Relaxed structures from a DFT study of interstitial O near the interface of amorphous HfO2 on amorphous InGaZn4O7

They can include metastable forms and reference structures, such as a clean host or a free molecule. Learned potentials proposed many of the starting structures, and made any amorphous part.

A periodic cell (Ga11Hf40In11O158Zn44, charge -2), relaxed in r2SCAN:
264
Lattice="11 0 0 0 11 0 0 0 26.5684" pbc="T T T"
O 4.387 8.581 0.13
O 10.945 7.07 0.554
O 2.959 6.433 0.665
In 1.42 2.474 0.85
O 6.76 8.923 0.933
O 9.708 9.44 0.86
Zn 0.136 10.745 1.048
Zn 7.356 7.067 1.139
O 6.19 5.501 1.303
Zn 5.918 1.76 1.443
O 1.883 9.925 1.354
O 1.289 4.443 1.474
Zn 2.89 8.324 1.491
O 5.178 10.951 1.503
In 7.99 10.457 1.605
O 10.821 1.527 1.947
Zn 4.446 5.953 1.981
Zn 3.323 0.018 2.115
Zn 10.153 7.849 2.194
O 7.792 1.392 2.31
O 2.598 1.798 2.461
O 5.376 3.217 2.553
Zn 5.536 9.101 2.561
O 8.894 4.041 2.73
Zn 6.926 4.319 2.707
O 8.435 7.168 2.791
Ga 9.296 2.274 2.866
O 4.253 7.729 2.877
Zn 1.463 5.108 3.235
O 3.451 5.354 3.591
O 7.064 9.912 3.584
Zn 0.971 1.778 3.711
In 3.716 3.159 3.728
O 0.106 6.41 3.698
O 10.321 9.096 3.86
O 4.02 10.464 3.934
In 9.03 5.614 4.19
Zn 5.783 0.237 4.356
O 1.715 3.474 4.429
O 10.104 1.739 4.477
O 2.215 8.282 4.541
Zn 8.245 8.678 4.512
O 7.022 4.881 4.604
Ga 3.611 6.941 4.64
Zn 10.191 10.852 4.706
Ga 0.429 7.887 4.765
O 4.951 2.012 5.01
O 1.347 0.22 5.096
Ga 2.786 9.96 5.146
Zn 6.38 3.29 5.438
O 8.322 7.148 5.661
O 5.06 7.287 5.718
Zn 1.016 4.626 5.909
O 10.018 4.873 5.963
O 8.939 10.189 6.046
O 7.751 2.077 6.089
O 2.432 6.015 6.237
Zn 6.561 6.081 6.154
O 5.96 10.739 6.31
Ga 1.24 1.329 6.61
O 0.152 7.898 6.575
Zn 9.454 3.035 6.683
Zn 5.373 8.907 6.716
Ga 7.694 0.364 6.768
Zn 4.763 1.303 6.796
O 5.455 4.408 6.946
O 3.304 9.411 6.868
O 0.557 2.974 6.97
In 9.501 6.562 7.342
O 2.913 1.088 7.376
Zn 10.289 9.552 7.382
Zn 3.793 5.239 7.468
Zn 2.021 7.623 7.546
O 0.125 0.323 7.692
O 7.643 5.615 7.954
O 6.358 8.291 8.322
Ga 2.728 10.422 8.442
O 5.292 2.014 8.537
O 8.728 2.798 8.494
In 6.792 3.6 8.479
O 7.642 0.119 8.589
Zn 0.74 3.957 8.702
O 10.786 5.631 8.754
O 3.506 6.912 8.818
O 9.463 8.387 8.754
O 1.476 9.084 8.829
O 2.715 4.169 8.864
Zn 3.366 2.352 9.183
Ga 0.337 0.975 9.421
Zn 4.663 8.354 9.419
Zn 5.858 0.496 9.564
In 6.725 6.456 9.6
O 4.274 10.243 9.577
In 7.753 9.331 9.746
O 2.135 0.694 9.793
Zn 8.394 1.56 10.023
O 0.218 2.663 9.988
O 5.329 4.966 10.096
In 10.969 9.009 10.322
O 10.117 10.972 10.316
In 3.301 5.543 10.44
Ga 10.292 5.949 10.468
O 7.238 3.149 10.651
O 6.107 8.049 10.841
O 8.44 6.167 10.87
O 7.072 0.044 11.048
O 3.986 2.169 11.075
O 0.526 7.161 11.113
Zn 5.499 3.39 11.41
In 3.355 0.038 11.5
O 8.985 8.913 11.479
Zn 8.395 4.303 11.651
Zn 10.765 2.687 11.835
O 10.385 4.612 11.759
O 1.598 9.85 11.933
O 2.271 4.685 12.106
O 3.721 6.971 12.067
Zn 2.076 8.004 12.148
Zn 9.281 10.751 12.132
O 9.102 1.704 12.266
Zn 2.668 2.738 12.393
Zn 8.309 7.431 12.508
Ga 5.192 8.012 12.511
O 4.747 9.805 12.555
Zn 6.413 10.857 12.859
O 1.011 1.861 13.057
Zn 0.552 5.534 13.06
O 5.113 4.074 13.225
O 6.541 7.091 13.409
O 3.722 0.975 13.473
O 8.184 4.182 13.616
Zn 3.467 5.168 13.637
Zn 1.01 10.914 13.663
O 6.533 1.661 13.781
Ga 8.261 2.332 13.809
O 1.376 7.208 13.773
O 10.16 10.07 13.814
O 9.536 6.739 13.885
Zn 6.474 5.15 13.971
Zn 10.723 8.224 14.277
O 7.124 9.657 14.272
O 2.938 3.252 14.411
Zn 4.076 10.32 14.585
Hf 4.794 2.28 14.671
O 10.941 4.349 14.659
O 4.487 8.288 14.732
O 2.153 9.827 14.907
Hf 1.123 2.757 15.019
O 9.27 1.593 15.172
Hf 9.264 5.315 15.326
Hf 8.718 10.404 15.323
O 3.082 5.829 15.449
Hf 2.554 7.79 15.405
Hf 6.485 7.904 15.502
O 7.243 5.956 15.617
O 0.916 0.953 15.698
O 4.76 0.744 16.038
O 5.099 3.811 16.055
O 0.611 8.019 16.135
O 8.439 8.409 16.082
O 8.201 3.832 16.277
O 7.525 0.501 16.554
O 10.204 10.062 16.6
O 1.862 3.367 16.845
Hf 1.268 10.323 16.87
O 5.343 6.578 17.017
O 5.856 9.126 17.009
Hf 3.405 4.69 17.12
O 9.797 6.078 17.128
Hf 8.731 2.106 17.212
O 2.866 8.789 17.204
Hf 6.592 4.743 17.377
Hf 10.039 8.09 17.415
Hf 5.835 0.095 17.666
O 1.946 0.701 18.122
O 10.262 3.545 18.058
Hf 4.447 7.94 18.189
O 10.133 1.06 18.311
O 7.227 2.855 18.328
O 2.973 6.242 18.361
Hf 0.91 2.315 18.52
O 4.883 4.282 18.521
O 0.272 9.409 18.639
O 7.672 5.827 18.76
O 8.716 8.661 18.907
O 7.473 0.268 19.022
O 4.714 9.888 18.968
O 5.077 1.491 19.218
Hf 9.563 5.123 19.186
O 2.302 3.789 19.274
O 0.3 6.848 19.361
Hf 9.346 10.601 19.564
O 5.61 7.421 19.831
Hf 4.18 3.222 20.093
Hf 1.835 5.66 20.12
Hf 7.197 1.975 20.314
Hf 7.643 7.673 20.293
O 8.645 3.626 20.365
Hf 1.038 8.745 20.359
O 0.619 1.981 20.522
O 2.378 10.288 20.565
Hf 4.338 10.954 20.567
O 10.931 4.662 20.738
O 2.726 7.564 20.669
O 8.971 1.107 20.849
O 8.972 6.397 20.944
O 5.89 3.396 21.119
O 10.864 10.32 21.057
O 3.322 1.651 21.196
O 3.59 5.009 21.208
O 8.341 9.495 21.285
O 6.15 0.501 21.433
Hf 10 2.727 21.567
Hf 4.678 7.345 21.674
Hf 1.571 0.689 21.845
O 4.693 9.421 21.898
O 10.949 7.965 22.06
O 6.695 7.965 22.161
O 1.397 5.904 22.325
Hf 10.207 5.879 22.485
O 5.755 5.856 22.638
O 7.858 2.518 22.663
Hf 6.58 10.021 22.72
O 10.831 1.131 22.941
Hf 9.878 9.835 22.852
O 1.745 3.229 22.967
Hf 6.545 4.04 22.984
O 1.638 9.7 23.02
O 10.303 3.92 23.199
Hf 2.964 4.657 23.153
O 8.276 5.458 23.446
O 3.569 7.233 23.374
Hf 1.542 7.69 23.45
O 4.628 3.453 23.639
O 8.279 10.862 23.555
O 2.349 0.961 23.795
O 8.834 8.23 23.778
Hf 7.101 7.051 24.1
O 5.733 0.561 24.224
Hf 0.55 2.424 24.487
O 10.959 6.692 24.468
O 6.061 8.861 24.506
Hf 7.752 1.47 24.67
O 10.773 9.636 24.736
Hf 4.06 1.851 24.86
Zn 9.15 4.102 24.898
O 2.465 5.62 24.876
O 7.193 3.547 24.976
Hf 1.846 10.388 25.034
O 9.545 2.064 25.094
O 5.593 6.074 25.247
O 2.138 8.357 25.279
Hf 3.902 7.117 25.49
O 2.404 2.861 25.61
O 10.995 4.067 25.736
Hf 9.847 8.064 25.652
O 3.678 10.989 25.754
O 8.178 6.977 25.913
O 0.801 0.841 26.023
Hf 5.569 10.141 26.082
O 7.313 0.326 26.308
Zn 5.92 4.36 26.276
O 5.142 2.549 26.364
Hf 1.099 5.606 26.418

A periodic cell (Ga11Hf40In11O158Zn44, charge -1, net moment 1 μB), relaxed in r2SCAN:
264
Lattice="11 0 0 0 11 0 0 0 26.5684" pbc="T T T"
O 4.387 8.602 0.138
O 10.943 7.09 0.544
O 2.953 6.475 0.668
In 1.454 2.488 0.874
O 9.746 9.467 0.866
O 6.758 8.947 0.952
Zn 7.341 7.093 1.138
Zn 0.182 10.762 1.106
O 6.185 5.513 1.334
Zn 5.936 1.794 1.465
O 1.289 4.465 1.469
Zn 2.891 8.371 1.484
O 1.903 9.974 1.53
O 5.191 10.984 1.505
In 8.014 10.478 1.577
Zn 4.447 6.036 1.972
O 7.883 1.452 2.136
O 10.871 1.544 2.053
Zn 3.37 0.082 2.191
Zn 10.165 7.903 2.191
O 2.647 1.869 2.491
Zn 5.553 9.178 2.588
O 5.449 3.182 2.678
O 8.927 4.101 2.729
Zn 6.949 4.346 2.731
Ga 9.303 2.329 2.85
O 8.43 7.236 2.786
O 4.268 7.805 2.887
Zn 1.445 5.205 3.202
O 3.445 5.445 3.588
O 0.12 6.558 3.637
O 7.085 9.963 3.591
Zn 1.016 1.85 3.74
In 3.714 3.274 3.757
O 10.28 9.215 3.904
O 4.12 10.559 4.027
In 9.044 5.717 4.148
O 1.681 3.588 4.404
Zn 5.859 0.35 4.464
O 10.085 1.902 4.559
Ga 3.627 7.042 4.623
O 2.225 8.383 4.551
Zn 8.248 8.76 4.565
O 7.112 4.834 4.663
Ga 0.431 8.004 4.756
Zn 10.126 10.968 4.759
O 7.392 1.435 5.008
O 1.357 0.309 5.098
O 4.786 2.178 5.16
Ga 2.812 10.046 5.17
Zn 6.457 3.199 5.408
O 8.282 7.192 5.68
O 5.069 7.367 5.719
Zn 1.085 4.719 5.913
O 10.095 4.995 5.875
Zn 6.534 6.091 6.109
O 8.907 10.296 6.116
Zn 9.614 3.099 6.16
O 2.432 6.114 6.252
O 5.906 10.797 6.511
Ga 1.214 1.36 6.64
O 0.128 7.944 6.566
Ga 7.671 0.557 6.768
Zn 4.66 1.316 6.832
Zn 5.368 8.954 6.759
O 0.535 3.023 6.936
O 5.394 4.524 6.892
O 3.257 9.459 6.902
O 7.929 2.567 7.022
In 9.489 6.585 7.333
Zn 10.234 9.568 7.383
O 2.843 1.118 7.469
Zn 3.753 5.312 7.479
Zn 2.028 7.704 7.528
O 0.097 0.328 7.691
O 7.664 5.571 8.007
In 6.63 3.68 8.416
O 6.366 8.33 8.373
O 5.234 2.064 8.548
Ga 2.662 10.462 8.488
O 7.714 0.277 8.649
Zn 0.671 3.905 8.725
O 10.713 5.587 8.749
O 9.443 8.384 8.762
O 2.63 4.171 8.896
O 3.504 6.925 8.851
O 1.449 9.103 8.856
Zn 3.326 2.373 9.227
Ga 0.24 0.942 9.431
Zn 5.804 0.497 9.494
Zn 4.653 8.376 9.467
In 6.747 6.482 9.627
O 4.205 10.268 9.6
In 7.753 9.374 9.741
O 10.685 2.617 9.81
O 2.03 0.783 9.871
O 5.357 4.923 10.063
Zn 8.275 1.371 10.348
In 10.958 8.958 10.337
O 7.377 3.136 10.427
In 3.306 5.534 10.448
O 10.092 10.897 10.367
Ga 10.286 5.93 10.475
O 8.44 6.139 10.904
O 6.053 8.013 10.88
O 6.929 10.996 11.042
O 4.044 2.136 11.075
O 0.535 7.122 11.112
Zn 5.576 3.355 11.351
In 3.341 0.018 11.528
O 8.94 8.885 11.492
Zn 8.416 4.28 11.641
O 10.416 4.562 11.733
Zn 10.754 2.635 11.765
O 1.595 9.81 11.938
O 2.278 4.633 12.079
O 3.714 6.904 12.119
Zn 2.074 7.972 12.185
Zn 9.39 10.65 12.231
O 9.069 1.613 12.277
Zn 2.709 2.706 12.391
Zn 8.296 7.412 12.546
Ga 5.171 7.969 12.576
O 4.716 9.764 12.59
Zn 6.399 10.788 12.893
O 1.001 1.846 12.979
Zn 0.571 5.471 13.061
O 5.143 4.022 13.168
O 6.545 7.041 13.431
O 3.687 0.948 13.48
O 8.179 4.117 13.572
Zn 3.492 5.149 13.604
Zn 1.049 10.881 13.685
O 6.529 1.617 13.764
Ga 8.26 2.28 13.847
O 1.387 7.139 13.79
O 9.539 6.686 13.889
O 10.204 9.992 13.865
Zn 6.478 5.099 13.975
Zn 10.742 8.144 14.324
O 7.161 9.604 14.267
O 2.944 3.232 14.388
O 10.936 4.293 14.64
Zn 4.08 10.278 14.6
Hf 4.796 2.249 14.662
O 4.512 8.229 14.729
O 2.179 9.743 14.894
Hf 1.132 2.711 14.985
O 9.299 1.538 15.174
Hf 9.275 5.269 15.336
O 3.111 5.773 15.435
Hf 2.576 7.73 15.428
Hf 8.735 10.342 15.357
Hf 6.501 7.852 15.529
O 0.968 0.876 15.606
O 7.256 5.901 15.615
O 4.764 0.709 16.022
O 5.099 3.775 16.036
O 8.456 8.361 16.109
O 8.197 3.77 16.239
O 0.638 7.96 16.161
O 7.528 0.469 16.541
O 10.236 10.013 16.616
O 1.838 3.322 16.813
Hf 1.297 10.287 16.862
O 5.373 6.575 17.018
O 5.865 9.111 17.01
Hf 3.39 4.642 17.113
O 9.81 6.037 17.121
Hf 8.725 2.071 17.222
O 2.89 8.779 17.203
Hf 6.598 4.715 17.375
Hf 10.081 8.043 17.457
Hf 5.838 0.078 17.664
O 1.94 0.7 18.084
O 10.251 3.52 18.059
Hf 4.462 7.927 18.197
O 10.147 1.036 18.298
O 7.234 2.856 18.33
O 2.97 6.226 18.318
Hf 0.904 2.307 18.518
O 4.882 4.268 18.502
O 0.309 9.396 18.647
O 7.678 5.804 18.742
O 8.734 8.658 18.914
O 7.488 0.284 19.007
O 4.727 9.88 18.972
O 5.079 1.488 19.211
O 2.308 3.794 19.232
Hf 9.562 5.107 19.185
O 0.282 6.841 19.324
Hf 9.353 10.598 19.565
O 5.626 7.413 19.836
Hf 4.181 3.226 20.09
Hf 1.835 5.667 20.092
Hf 7.201 1.979 20.322
Hf 7.652 7.682 20.303
O 8.648 3.626 20.371
Hf 1.058 8.763 20.37
O 0.625 1.988 20.52
O 2.747 7.567 20.616
O 2.383 10.306 20.558
Hf 4.344 10.964 20.562
O 10.942 4.665 20.734
O 8.977 1.109 20.848
O 8.971 6.393 20.941
O 5.889 3.407 21.114
O 10.869 10.334 21.055
O 3.323 1.663 21.191
O 3.575 5.004 21.192
O 8.34 9.499 21.28
O 6.153 0.507 21.432
Hf 10.005 2.731 21.572
Hf 4.679 7.36 21.674
Hf 1.575 0.705 21.847
O 4.693 9.431 21.893
O 10.948 7.98 22.058
O 6.695 7.972 22.167
O 1.399 5.934 22.314
Hf 10.213 5.886 22.478
O 7.852 2.527 22.659
O 5.732 5.866 22.652
Hf 6.57 10.028 22.728
Hf 9.869 9.852 22.844
O 10.836 1.147 22.946
O 1.736 3.258 22.977
Hf 6.538 4.051 22.984
O 1.648 9.717 23.006
Hf 2.962 4.68 23.148
O 10.295 3.934 23.198
O 8.265 5.473 23.449
O 3.556 7.264 23.366
Hf 1.528 7.709 23.462
O 8.272 10.881 23.538
O 4.619 3.468 23.645
O 2.351 0.993 23.795
O 8.823 8.254 23.783
Hf 7.098 7.065 24.108
O 5.716 0.585 24.229
Hf 0.544 2.452 24.499
O 10.95 6.709 24.466
O 6.038 8.872 24.509
Hf 7.755 1.481 24.665
O 10.777 9.652 24.721
Hf 4.061 1.876 24.88
Zn 9.137 4.12 24.898
O 2.461 5.655 24.871
O 7.181 3.556 24.977
Hf 1.837 10.422 25.011
O 9.544 2.079 25.096
O 5.59 6.096 25.269
O 2.136 8.399 25.287
Hf 3.901 7.15 25.484
O 2.394 2.887 25.618
Hf 9.847 8.086 25.65
O 10.98 4.094 25.733
O 3.659 0.011 25.766
O 8.174 7.005 25.921
O 0.806 0.855 26.061
Hf 5.557 10.164 26.084
O 7.321 0.296 26.267
Zn 5.919 4.383 26.283
O 5.126 2.582 26.401
Hf 1.093 5.624 26.412

A periodic cell (Ga11Hf40In11O158Zn44, charge -1, net moment 1 μB), relaxed in r2SCAN:
264
Lattice="11 0 0 0 11 0 0 0 26.5684" pbc="T T T"
O 4.402 8.593 0.138
O 10.961 7.086 0.556
O 2.97 6.445 0.665
In 1.433 2.488 0.859
O 6.779 8.939 0.93
O 9.72 9.458 0.875
Zn 7.363 7.082 1.133
Zn 0.148 10.756 1.069
O 6.198 5.515 1.315
Zn 5.931 1.769 1.443
O 1.89 9.938 1.373
O 1.295 4.455 1.475
Zn 2.891 8.335 1.477
O 5.19 10.959 1.519
In 8.001 10.475 1.612
O 10.842 1.531 2.027
Zn 4.451 5.978 1.976
Zn 3.333 0.031 2.118
Zn 10.172 7.878 2.193
O 7.812 1.402 2.346
O 2.617 1.816 2.462
Zn 5.548 9.11 2.542
O 5.414 3.213 2.586
O 8.912 4.071 2.723
Zn 6.942 4.341 2.71
O 8.442 7.207 2.792
Ga 9.306 2.307 2.87
O 4.258 7.752 2.881
Zn 1.471 5.143 3.224
O 3.461 5.375 3.594
O 7.063 9.924 3.592
Zn 0.989 1.807 3.728
In 3.726 3.178 3.716
O 0.12 6.464 3.668
O 10.316 9.146 3.885
O 4.009 10.495 3.953
In 9.049 5.66 4.163
Zn 5.779 0.231 4.359
O 1.724 3.502 4.42
Zn 8.251 8.694 4.506
O 10.062 1.828 4.561
O 7.062 4.876 4.624
Ga 3.624 6.974 4.626
O 2.215 8.305 4.552
Zn 10.193 10.9 4.742
Ga 0.427 7.92 4.768
O 4.955 2.015 5.017
O 1.336 0.255 5.094
Ga 2.778 9.98 5.154
Zn 6.335 3.32 5.431
O 8.323 7.165 5.666
O 5.061 7.309 5.725
Zn 1.059 4.66 5.908
O 10.06 4.907 5.903
Zn 6.565 6.107 6.138
O 8.933 10.22 6.067
O 7.701 2.099 6.199
O 2.433 6.05 6.249
Zn 9.551 3.008 6.343
O 5.958 10.741 6.332
Ga 1.254 1.339 6.624
O 0.146 7.9 6.58
Zn 5.352 8.914 6.744
Ga 7.678 0.342 6.821
Zn 4.754 1.296 6.793
O 0.582 2.99 6.948
O 5.413 4.435 6.918
O 3.284 9.431 6.883
In 9.498 6.552 7.337
O 2.915 1.096 7.403
Zn 10.279 9.539 7.389
Zn 3.768 5.267 7.479
Zn 2.032 7.654 7.544
O 0.127 0.313 7.677
O 7.621 5.623 7.963
O 8.654 2.772 8.17
O 6.347 8.328 8.356
O 5.297 2.023 8.523
In 6.708 3.658 8.464
Ga 2.696 10.447 8.464
O 7.656 0.159 8.645
Zn 0.704 3.91 8.713
O 10.739 5.586 8.753
O 3.513 6.91 8.839
O 9.448 8.38 8.763
O 1.464 9.099 8.84
O 2.671 4.158 8.891
Zn 3.375 2.36 9.191
Ga 0.278 0.954 9.411
Zn 4.654 8.366 9.462
Zn 5.816 0.51 9.588
In 6.74 6.48 9.625
O 4.229 10.259 9.597
O 2.075 0.767 9.818
In 7.748 9.339 9.78
O 10.833 2.634 9.874
O 5.366 4.925 10.062
Zn 8.36 1.461 10.166
In 10.963 8.983 10.332
O 10.086 10.932 10.323
O 7.342 3.143 10.547
In 3.323 5.527 10.45
Ga 10.303 5.939 10.475
O 8.451 6.149 10.888
O 6.089 8.038 10.875
O 7.019 0.035 11.063
O 4.055 2.136 11.057
O 0.549 7.141 11.097
Zn 5.576 3.36 11.393
In 3.343 0.026 11.519
O 8.978 8.895 11.5
Zn 8.431 4.297 11.67
Zn 10.786 2.66 11.806
O 10.426 4.589 11.752
O 1.596 9.83 11.926
O 2.3 4.643 12.094
O 3.732 6.94 12.082
Zn 2.085 7.986 12.159
Zn 9.348 10.704 12.191
O 9.104 1.659 12.27
Zn 2.737 2.71 12.403
Zn 8.318 7.415 12.541
Ga 5.187 7.993 12.574
O 4.741 9.79 12.573
Zn 6.417 10.825 12.89
O 1.036 1.853 13.008
Zn 0.58 5.496 13.072
O 5.147 4.046 13.192
O 6.56 7.057 13.424
O 3.723 0.972 13.469
O 8.2 4.145 13.606
Zn 3.497 5.152 13.626
Zn 1.036 10.9 13.686
O 6.551 1.642 13.78
Ga 8.284 2.299 13.831
O 1.399 7.169 13.775
O 10.195 10.027 13.84
O 9.558 6.705 13.893
Zn 6.491 5.117 13.987
Zn 10.75 8.181 14.305
O 7.16 9.625 14.273
O 2.963 3.241 14.409
Zn 4.093 10.3 14.591
Hf 4.817 2.262 14.679
O 10.956 4.314 14.653
O 4.521 8.248 14.711
O 2.187 9.775 14.89
Hf 1.15 2.73 15.004
O 9.305 1.56 15.179
Hf 9.29 5.287 15.342
Hf 8.743 10.368 15.348
O 3.113 5.796 15.444
Hf 2.582 7.755 15.413
Hf 6.513 7.873 15.523
O 0.969 0.901 15.633
O 7.271 5.925 15.624
O 4.776 0.718 16.028
O 5.119 3.794 16.046
O 0.644 7.979 16.147
O 8.465 8.382 16.104
O 8.217 3.798 16.266
O 7.542 0.481 16.552
O 10.246 10.031 16.605
O 1.862 3.339 16.831
Hf 1.306 10.301 16.866
O 5.374 6.577 17.018
O 5.872 9.117 17.01
Hf 3.41 4.663 17.123
O 9.822 6.054 17.133
Hf 8.743 2.085 17.223
O 2.9 8.783 17.196
Hf 6.612 4.727 17.384
Hf 10.084 8.064 17.444
Hf 5.851 0.083 17.671
O 1.955 0.701 18.099
O 10.271 3.529 18.067
Hf 4.47 7.93 18.197
O 10.155 1.043 18.307
O 7.245 2.853 18.335
O 2.987 6.234 18.341
Hf 0.92 2.31 18.528
O 4.896 4.271 18.513
O 0.316 9.401 18.643
O 7.69 5.815 18.756
O 8.748 8.659 18.918
O 7.494 0.272 19.02
O 4.732 9.882 18.973
O 5.091 1.487 19.218
Hf 9.577 5.114 19.192
O 2.32 3.792 19.254
O 0.306 6.846 19.346
Hf 9.365 10.6 19.573
O 5.635 7.418 19.837
Hf 4.194 3.22 20.096
Hf 1.849 5.663 20.11
Hf 7.213 1.976 20.323
Hf 7.665 7.679 20.304
O 8.659 3.626 20.376
Hf 1.062 8.752 20.369
O 0.637 1.981 20.528
O 2.752 7.564 20.646
O 2.395 10.295 20.575
Hf 4.356 10.956 20.57
O 10.951 4.662 20.741
O 8.988 1.109 20.853
O 8.988 6.395 20.947
O 5.904 3.4 21.119
O 10.881 10.325 21.062
O 3.338 1.654 21.202
O 3.595 5.001 21.205
O 8.356 9.501 21.292
O 6.166 0.504 21.439
Hf 10.017 2.729 21.575
Hf 4.696 7.353 21.677
Hf 1.588 0.696 21.859
O 4.711 9.425 21.901
O 10.965 7.97 22.067
O 6.712 7.969 22.169
O 1.414 5.916 22.324
Hf 10.225 5.884 22.486
O 5.761 5.861 22.647
O 7.868 2.52 22.671
Hf 6.595 10.024 22.727
O 10.842 1.136 22.949
Hf 9.894 9.845 22.86
O 1.752 3.232 22.967
Hf 6.554 4.045 22.986
O 1.644 9.711 23.033
O 10.315 3.926 23.206
Hf 2.971 4.66 23.152
O 3.582 7.257 23.374
O 8.287 5.465 23.451
Hf 1.554 7.697 23.461
O 4.636 3.458 23.643
O 8.291 10.866 23.566
O 2.353 0.972 23.814
O 8.85 8.238 23.785
Hf 7.116 7.056 24.105
O 5.742 0.57 24.239
Hf 0.556 2.439 24.494
O 10.973 6.7 24.477
O 6.072 8.869 24.514
Hf 7.765 1.481 24.672
O 10.782 9.654 24.752
Hf 4.067 1.865 24.873
Zn 9.155 4.115 24.903
O 2.476 5.64 24.87
O 7.197 3.554 24.981
O 9.555 2.074 25.105
Hf 1.85 10.402 25.05
O 5.607 6.086 25.257
O 2.15 8.373 25.29
Hf 3.919 7.134 25.487
O 2.408 2.881 25.612
O -0.001 4.081 25.743
Hf 9.859 8.074 25.656
O 3.684 0.004 25.772
O 8.193 6.983 25.919
O 0.807 0.86 26.057
Hf 5.579 10.157 26.082
O 7.312 0.359 26.33
Zn 5.927 4.374 26.278
O 5.136 2.572 26.384
Hf 1.108 5.619 26.412
